Relaxed structures: Pnma Co2Si(001) on Fd-3m LaRu2(111)

6 cells of Co2Si(001) on 4 of LaRu2(111), with [100] along [1-21]; the film is strained by −1.4% and −2.3% in the plane and +1.6% along its normal. The learned potential PET-MAD placed the film on the substrate, for up to three pairs of terminations. DFT then relaxed up to 6 Å on each side of the interface, with the rest of the substrate held and the rest of the film rigid, and the same atoms of each slab alone.

The strained slab of Pnma Co2Si(001) alone (96 Co and 48 Si atoms), relaxed in r2SCAN+rVV10:
144
Lattice="0 9.3785 0 -10.8293 0 0 0 0 25.92" pbc="T T F"
Co -8.587 3.052 6.482
Co -4.977 3.051 6.482
Co -1.368 3.051 6.482
Co -8.587 7.741 6.482
Co -4.977 7.741 6.482
Co -1.367 7.741 6.482
Si -8.587 0.654 6.644
Si -4.977 0.654 6.644
Si -1.367 0.654 6.644
Si -8.587 5.343 6.644
Si -4.977 5.343 6.644
Si -1.367 5.343 6.644
Co -10.392 1.817 7.479
Co -6.782 1.817 7.479
Co -3.172 1.817 7.479
Co -10.392 6.507 7.479
Co -6.782 6.507 7.479
Co -3.172 6.507 7.479
Co -10.392 4.199 7.768
Co -6.782 4.199 7.768
Co -3.172 4.199 7.768
Co -10.392 8.888 7.768
Co -6.782 8.888 7.768
Co -3.172 8.888 7.768
Si -8.587 3.083 8.701
Si -4.977 3.083 8.701
Si -1.367 3.083 8.701
Si -8.587 7.772 8.701
Si -4.977 7.772 8.701
Si -1.367 7.772 8.701
Co -8.587 0.796 8.994
Co -4.977 0.796 8.994
Co -1.367 0.796 8.994
Co -8.587 5.486 8.994
Co -4.977 5.486 8.994
Co -1.367 5.486 8.994
Co -10.392 2.394 9.876
Co -6.782 2.394 9.876
Co -3.172 2.394 9.876
Co -10.392 7.083 9.876
Co -6.782 7.083 9.876
Co -3.172 7.083 9.876
Si -10.392 0.14 10.153
Si -6.782 0.14 10.153
Si -3.172 0.14 10.153
Si -10.392 4.829 10.153
Si -6.782 4.829 10.153
Si -3.172 4.829 10.153
Co -8.587 3.736 10.986
Co -4.977 3.736 10.986
Co -1.367 3.736 10.986
Co -8.587 8.425 10.986
Co -4.977 8.425 10.986
Co -1.367 8.425 10.986
Co -8.587 1.387 11.405
Co -4.977 1.387 11.405
Co -1.367 1.387 11.405
Co -8.587 6.076 11.405
Co -4.977 6.076 11.405
Co -1.367 6.076 11.405
Si -10.392 2.512 12.201
Si -6.782 2.512 12.201
Si -3.172 2.512 12.201
Si -10.392 7.201 12.201
Si -6.782 7.201 12.201
Si -3.172 7.201 12.201
Co -10.392 0.068 12.507
Co -6.782 0.068 12.507
Co -3.172 0.068 12.507
Co -10.392 4.757 12.507
Co -6.782 4.757 12.507
Co -3.172 4.757 12.507
Co -8.587 3.135 13.414
Co -4.977 3.135 13.414
Co -1.367 3.135 13.414
Co -8.587 7.824 13.414
Co -4.977 7.824 13.414
Co -1.367 7.824 13.414
Si -8.587 0.69 13.72
Si -4.977 0.69 13.72
Si -1.367 0.69 13.72
Si -8.587 5.379 13.72
Si -4.977 5.379 13.72
Si -1.367 5.379 13.72
Co -10.392 1.793 14.5
Co -6.782 1.793 14.5
Co -3.172 1.793 14.5
Co -10.392 6.482 14.5
Co -6.782 6.482 14.5
Co -3.172 6.482 14.5
Co -10.392 4.136 14.914
Co -6.782 4.136 14.914
Co -3.172 4.136 14.914
Co -10.392 8.825 14.914
Co -6.782 8.825 14.914
Co -3.172 8.825 14.914
Si -8.587 3.057 15.737
Si -4.977 3.057 15.737
Si -1.367 3.057 15.737
Si -8.587 7.746 15.737
Si -4.977 7.746 15.737
Si -1.367 7.746 15.737
Co -8.588 0.803 16.038
Co -4.979 0.803 16.038
Co -1.369 0.803 16.038
Co -8.588 5.492 16.038
Co -4.979 5.492 16.038
Co -1.369 5.492 16.038
Co -10.393 2.409 16.89
Co -6.783 2.409 16.89
Co -3.173 2.409 16.89
Co -10.393 7.098 16.89
Co -6.783 7.098 16.89
Co -3.173 7.098 16.89
Si -10.393 0.116 17.168
Si -6.783 0.116 17.168
Si -3.173 0.116 17.168
Si -10.393 4.806 17.168
Si -6.783 4.806 17.168
Si -3.173 4.806 17.168
Co -8.589 3.722 18.082
Co -4.98 3.722 18.082
Co -1.37 3.722 18.082
Co -8.589 8.411 18.082
Co -4.98 8.411 18.082
Co -1.37 8.411 18.082
Co -8.589 1.401 18.424
Co -4.979 1.401 18.424
Co -1.369 1.401 18.424
Co -8.589 6.09 18.424
Co -4.979 6.09 18.424
Co -1.369 6.09 18.424
Si -10.395 2.61 19.223
Si -6.785 2.61 19.223
Si -3.175 2.61 19.223
Si -10.395 7.299 19.223
Si -6.785 7.299 19.223
Si -3.175 7.299 19.223
Co -10.392 0.207 19.381
Co -6.783 0.207 19.381
Co -3.173 0.207 19.381
Co -10.392 4.897 19.381
Co -6.783 4.897 19.381
Co -3.173 4.897 19.381

The interface (96 Co, 24 La, 48 Ru and 48 Si atoms), relaxed in r2SCAN+rVV10:
216
Lattice="0 9.3785 0 -10.8293 0 0 0 0 40.32" pbc="T T F"
La -8.118 1.558 6.875
La -2.703 1.558 6.875
Ru -10.808 3.115 6.903
Ru -5.393 3.115 6.903
La -10.825 6.247 6.875
La -5.41 6.247 6.875
Ru -8.101 7.804 6.903
Ru -2.686 7.804 6.903
Ru -5.418 1.444 8.65
Ru -0.003 1.444 8.65
Ru -8.125 6.133 8.65
Ru -2.711 6.133 8.65
Ru -9.376 3.965 8.656
Ru -6.852 3.952 8.656
Ru -3.961 3.965 8.656
Ru -1.438 3.952 8.656
Ru -9.56 8.641 8.656
Ru -4.145 8.641 8.656
Ru -6.669 8.654 8.656
Ru -1.254 8.654 8.656
La -8.124 1.56 10.332
La -2.71 1.56 10.332
La -5.417 6.25 10.332
La -0.002 6.25 10.332
Ru -8.122 4.682 11.028
Ru -2.707 4.682 11.028
Ru -5.415 9.372 11.028
Ru 0 9.372 11.028
La -5.416 3.12 11.421
La -0.001 3.12 11.421
La -8.123 7.81 11.421
La -2.708 7.81 11.421
Ru -9.476 0.781 13.145
Ru -6.768 0.781 13.145
Ru -4.061 0.781 13.145
Ru -1.354 0.781 13.145
Ru -8.122 3.126 13.145
Ru -2.707 3.126 13.145
Ru -9.476 5.471 13.145
Ru -6.768 5.471 13.145
Ru -4.061 5.471 13.145
Ru -1.354 5.471 13.145
Ru -5.415 7.815 13.145
Ru 0 7.815 13.145
La -5.276 3.147 14.486
La -2.961 7.916 14.7
La -8.041 7.794 15
La -0.056 2.941 15.094
Ru -10.748 6.092 15.219
Ru -8.287 1.357 15.307
Ru -2.595 1.7 15.366
Ru -5.485 6.127 15.584
La -8.09 4.514 15.67
La -5.394 0.397 15.938
La -0.276 8.912 15.899
La -2.508 5.202 16.058
Ru -5.133 3.915 17.079
Ru -7.041 2.601 17.342
Ru -2.836 2.867 17.442
Ru -10.368 5.556 17.468
Ru -5.319 7.602 17.481
Ru -8.823 0.798 17.639
Ru -2.966 7.844 18.046
Ru -9.621 3.107 18.442
Ru -9.688 7.809 18.426
La -1.062 0.833 18.78
La -7.563 5.565 18.776
Ru -1.113 4.088 18.955
La -4.176 5.345 19.049
Ru -1.112 6.71 19.053
La -4.878 0.994 19.167
Co -7.64 1.931 19.53
Ru -7.614 8.839 19.506
Co -9.972 5.514 20.279
Co -9.537 0.871 20.423
Si -2.536 3.161 20.744
Co -2.413 5.449 20.742
Si -2.591 8.009 20.667
Si -9.662 3.298 20.765
Si -6.171 3.293 20.835
Si -5.949 7.848 20.791
Si -9.782 7.975 20.763
Co -2.524 0.895 20.9
Co -6.084 5.562 20.892
Co -7.984 6.833 21.549
Co -0.605 2.116 21.592
Co -0.73 6.837 21.599
Co -4.401 2.12 21.662
Co -4.187 6.765 21.73
Co -7.918 2.118 21.758
Co -0.668 4.407 21.971
Co -7.936 4.457 21.986
Co -7.927 9.124 21.999
Co -4.304 9.086 22.025
Co -0.682 9.133 21.973
Co -4.272 4.398 22.061
Si -6.108 0.828 22.715
Si -9.732 5.586 22.678
Si -9.721 0.863 22.791
Si -2.467 5.472 22.977
Si -2.489 0.758 23.056
Co -2.46 3.035 23.12
Si -6.11 5.455 23.061
Co -6.136 7.743 23.118
Co -9.712 7.808 23.137
Co -9.719 3.134 23.158
Co -6.127 3.086 23.182
Co -2.456 7.776 23.164
Co -7.97 6.162 24.046
Co -0.643 6.16 24.037
Co -7.899 1.441 24.067
Co -4.342 1.464 24.064
Co -0.653 1.488 24.063
Co -4.279 6.165 24.102
Si -0.691 3.733 24.339
Si -4.31 8.404 24.335
Si -7.926 3.715 24.362
Si -4.28 3.703 24.358
Si -7.911 8.396 24.361
Si -0.672 8.414 24.355
Co -6.106 0.126 25.145
Co -9.711 0.141 25.16
Co -2.494 0.115 25.204
Co -9.721 4.834 25.164
Co -6.111 4.805 25.209
Co -2.479 4.817 25.189
Co -9.709 2.486 25.581
Co -6.105 2.467 25.595
Co -2.495 2.473 25.575
Co -9.714 7.177 25.587
Co -6.109 7.167 25.576
Co -2.488 7.165 25.587
Si -7.908 1.362 26.39
Si -4.299 1.362 26.39
Si -0.689 1.362 26.39
Si -7.908 6.051 26.39
Si -4.299 6.051 26.39
Si -0.689 6.051 26.39
Co -7.908 3.806 26.696
Co -4.299 3.806 26.696
Co -0.689 3.806 26.696
Co -7.908 8.495 26.696
Co -4.299 8.495 26.696
Co -0.689 8.495 26.696
Co -9.713 0.739 27.603
Co -6.104 0.739 27.603
Co -2.494 0.739 27.603
Co -9.713 5.428 27.603
Co -6.104 5.428 27.603
Co -2.494 5.428 27.603
Si -9.713 3.183 27.909
Si -6.104 3.183 27.909
Si -2.494 3.183 27.909
Si -9.713 7.873 27.909
Si -6.104 7.873 27.909
Si -2.494 7.873 27.909
Co -7.909 2.08 28.689
Co -4.299 2.08 28.689
Co -0.689 2.08 28.689
Co -7.909 6.77 28.689
Co -4.299 6.77 28.689
Co -0.689 6.77 28.689
Co -7.908 4.427 29.103
Co -4.299 4.427 29.103
Co -0.689 4.427 29.103
Co -7.908 9.116 29.103
Co -4.299 9.116 29.103
Co -0.689 9.116 29.103
Si -9.713 0.817 29.926
Si -6.104 0.817 29.926
Si -2.494 0.817 29.926
Si -9.713 5.506 29.926
Si -6.104 5.506 29.926
Si -2.494 5.506 29.926
Co -9.715 3.07 30.227
Co -6.105 3.07 30.227
Co -2.495 3.07 30.227
Co -9.715 7.76 30.227
Co -6.105 7.76 30.227
Co -2.495 7.76 30.227
Co -7.91 1.464 31.078
Co -4.3 1.464 31.078
Co -0.69 1.464 31.078
Co -7.91 6.154 31.078
Co -4.3 6.154 31.078
Co -0.69 6.154 31.078
Si -7.91 3.757 31.357
Si -4.3 3.757 31.357
Si -0.69 3.757 31.357
Si -7.91 8.447 31.357
Si -4.3 8.447 31.357
Si -0.69 8.447 31.357
Co -9.716 0.151 32.271
Co -6.106 0.151 32.271
Co -2.496 0.151 32.271
Co -9.716 4.841 32.271
Co -6.106 4.841 32.271
Co -2.496 4.841 32.271
Co -9.715 2.472 32.613
Co -6.106 2.472 32.613
Co -2.496 2.472 32.613
Co -9.715 7.162 32.613
Co -6.106 7.162 32.613
Co -2.496 7.162 32.613
Si -7.911 1.263 33.412
Si -4.301 1.263 33.412
Si -0.692 1.263 33.412
Si -7.911 5.953 33.412
Si -4.301 5.953 33.412
Si -0.692 5.953 33.412
Co -7.909 3.666 33.57
Co -4.299 3.666 33.57
Co -0.69 3.666 33.57
Co -7.909 8.355 33.57
Co -4.299 8.355 33.57
Co -0.69 8.355 33.57
